Relaxed point defects in BaY2Se3 (P-3m1)

Each is one defect in a periodic cell, named by the atoms that it adds and removes. Nearby atoms may have rearranged, and its site needn't be the most stable one. Unless it was free, the lattice is the bulk crystal's, which may come from another functional.

One Se vacancy (Ba9Se26Y18), relaxed in r2SCAN+rVV10:
53
Lattice="12.5483 0 0 -6.2742 10.8672 0 25.0966 14.4895 10.6383" pbc="T T T"
Ba -2.083 3.622 0
Ba 2.083 3.622 0
Ba 6.274 3.622 0
Ba 0 7.245 0.031
Ba -4.179 7.252 0
Ba 4.179 7.252 0
Ba -2.096 10.86 0
Ba 2.096 10.86 0
Se 4.192 4.825 2.132
Se 8.357 4.825 2.132
Se 6.274 8.48 2.107
Se 0 12.085 2.132
Se 4.207 12.061 2.107
Se 8.342 12.061 2.107
Se 12.548 4.805 2.162
Se 2.113 8.465 2.162
Se 10.435 8.465 2.162
Y 10.426 6.019 3.724
Y 14.671 6.019 3.724
Y 18.822 6.109 3.712
Y 12.548 9.696 3.724
Y 10.395 13.246 3.712
Y 14.702 13.246 3.712
Y 8.335 9.677 3.761
Y 16.762 9.677 3.761
Y 6.274 13.247 3.761
Se 10.465 10.867 5.319
Se 14.632 10.867 5.319
Se 8.369 14.496 5.319
Se 12.548 14.49 5.293
Se 16.727 14.496 5.319
Se 10.453 18.105 5.319
Se 14.644 18.105 5.319
Se 18.822 18.112 5.346
Y 25.097 12.039 6.914
Y 16.762 12.057 6.877
Y 20.883 12.057 6.877
Y 18.822 15.626 6.926
Y 14.671 15.715 6.914
Y 22.974 15.715 6.914
Y 12.548 19.355 6.877
Y 16.669 19.355 6.926
Y 20.976 19.355 6.926
Se 22.984 13.27 8.477
Se 27.21 13.27 8.477
Se 31.371 13.254 8.531
Se 20.905 16.91 8.507
Se 25.097 16.929 8.477
Se 29.288 16.91 8.507
Se 18.822 20.516 8.507
Se 23.029 20.541 8.531
Se 27.164 20.541 8.531
Ba 25.097 14.49 10.607
